Relaxed structures: P63mc ZnO(11-20) on P-4m2 AlGaAs2(112) [zincblende (110)]

3 cells of ZnO(11-20) on 2 of AlGaAs2(112), with [1-100] along [1-10]; the film is strained by +2.6% and +0.9% in the plane and −1.8% along its normal. The learned potential PET-MAD placed the film on the substrate, for up to three pairs of terminations. DFT then relaxed up to 6 Å on each side of the interface, with the rest of the substrate held and the rest of the film rigid, and the same atoms of each slab alone.

The strained slab of P63mc ZnO(11-20) alone (84 O and 84 Zn atoms), relaxed in r2SCAN+rVV10:
168
Lattice="5.6511 0 0 0 16.0131 0 0 0 33.6" pbc="T T F"
O 0.571 2.542 6.518
O 2.47 5.211 6.518
O 0.572 7.88 6.519
O 2.468 10.548 6.519
O 0.57 13.217 6.517
O 2.47 15.887 6.518
Zn 0.818 0.717 6.762
Zn 2.224 3.385 6.76
Zn 0.818 6.054 6.762
Zn 2.224 8.723 6.76
Zn 0.817 11.392 6.762
Zn 2.224 14.061 6.761
Zn 3.455 0.576 8.03
Zn 5.236 3.244 8.031
Zn 3.454 5.914 8.03
Zn 5.236 8.582 8.032
Zn 3.454 11.252 8.03
Zn 5.237 13.92 8.031
O 3.397 2.56 8.082
O 5.295 5.229 8.082
O 3.397 7.898 8.082
O 5.295 10.567 8.083
O 3.398 13.236 8.082
O 5.295 15.905 8.082
Zn 0.603 0.581 9.694
O 0.581 2.57 9.656
Zn 2.438 3.249 9.694
O 2.459 5.238 9.656
Zn 0.603 5.918 9.694
O 0.581 7.907 9.657
Zn 2.438 8.587 9.694
O 2.459 10.577 9.656
Zn 0.602 11.256 9.694
O 0.581 13.245 9.657
Zn 2.438 13.925 9.694
O 2.459 15.914 9.656
Zn 3.414 0.572 11.242
Zn 5.276 3.24 11.243
Zn 3.414 5.909 11.242
Zn 5.276 8.578 11.243
Zn 3.414 11.247 11.242
Zn 5.276 13.915 11.243
O 3.422 2.561 11.253
O 5.269 5.23 11.251
O 3.421 7.899 11.253
O 5.269 10.568 11.252
O 3.421 13.237 11.253
O 5.27 15.905 11.252
Zn 0.586 0.574 12.828
O 0.594 2.566 12.829
Zn 2.45 3.242 12.829
O 2.447 5.233 12.827
Zn 0.586 5.911 12.828
O 0.594 7.903 12.829
Zn 2.45 8.58 12.829
O 2.447 10.571 12.827
Zn 0.586 11.249 12.828
O 0.594 13.241 12.829
Zn 2.45 13.917 12.829
O 2.447 15.908 12.827
Zn 3.412 0.574 14.415
O 3.419 2.566 14.417
Zn 5.276 3.242 14.417
O 5.272 5.233 14.415
Zn 3.412 5.911 14.415
O 3.419 7.903 14.417
Zn 5.276 8.58 14.417
O 5.272 10.571 14.415
Zn 3.412 11.249 14.415
O 3.419 13.241 14.417
Zn 5.276 13.917 14.417
O 5.272 15.908 14.415
Zn 0.586 0.574 16.003
O 0.594 2.566 16.005
Zn 2.45 3.242 16.004
O 2.447 5.233 16.002
Zn 0.586 5.911 16.003
O 0.594 7.903 16.005
Zn 2.45 8.58 16.004
O 2.447 10.571 16.002
Zn 0.586 11.249 16.003
O 0.594 13.241 16.005
Zn 2.45 13.917 16.004
O 2.447 15.908 16.002
Zn 3.412 0.574 17.591
O 3.419 2.566 17.592
Zn 5.276 3.242 17.592
O 5.272 5.233 17.59
Zn 3.412 5.911 17.591
O 3.419 7.903 17.592
Zn 5.276 8.58 17.592
O 5.272 10.571 17.59
Zn 3.412 11.249 17.591
O 3.419 13.241 17.592
Zn 5.276 13.917 17.592
O 5.272 15.908 17.59
Zn 0.586 0.574 19.178
O 0.594 2.566 19.18
Zn 2.45 3.242 19.18
O 2.447 5.233 19.178
Zn 0.586 5.911 19.178
O 0.594 7.903 19.18
Zn 2.45 8.58 19.18
O 2.447 10.571 19.178
Zn 0.586 11.249 19.178
O 0.594 13.241 19.18
Zn 2.45 13.917 19.18
O 2.447 15.908 19.178
Zn 3.412 0.574 20.766
O 3.419 2.566 20.767
Zn 5.276 3.242 20.767
O 5.272 5.233 20.765
Zn 3.412 5.911 20.766
O 3.419 7.903 20.767
Zn 5.276 8.58 20.767
O 5.272 10.571 20.765
Zn 3.412 11.249 20.766
O 3.419 13.241 20.767
Zn 5.276 13.917 20.767
O 5.272 15.908 20.765
Zn 0.586 0.574 22.354
O 0.594 2.566 22.355
Zn 2.45 3.242 22.355
O 2.447 5.233 22.353
Zn 0.586 5.911 22.354
O 0.594 7.903 22.355
Zn 2.45 8.58 22.355
O 2.447 10.571 22.353
Zn 0.586 11.249 22.354
O 0.594 13.241 22.355
Zn 2.45 13.917 22.355
O 2.447 15.908 22.353
Zn 3.429 0.587 23.909
O 3.405 2.575 23.945
Zn 5.261 3.255 23.911
O 5.285 5.243 23.942
Zn 3.429 5.925 23.909
O 3.405 7.912 23.945
Zn 5.261 8.593 23.911
O 5.285 10.58 23.942
Zn 3.429 11.262 23.909
O 3.405 13.25 23.945
Zn 5.261 13.93 23.911
O 5.285 15.918 23.942
O 0.568 2.562 25.522
O 2.47 5.23 25.519
O 0.568 7.899 25.522
O 2.47 10.568 25.519
O 0.568 13.237 25.522
O 2.47 15.905 25.519
Zn 0.631 0.579 25.57
Zn 2.408 3.247 25.572
Zn 0.631 5.917 25.57
Zn 2.408 8.585 25.572
Zn 0.631 11.254 25.57
Zn 2.408 13.923 25.572
Zn 3.644 0.72 26.837
Zn 5.048 3.386 26.845
Zn 3.644 6.058 26.837
Zn 5.048 8.724 26.845
Zn 3.644 11.395 26.837
Zn 5.048 14.061 26.845
O 3.396 2.544 27.083
O 5.293 5.212 27.081
O 3.396 7.882 27.083
O 5.293 10.55 27.081
O 3.396 13.219 27.083
O 5.293 15.887 27.081
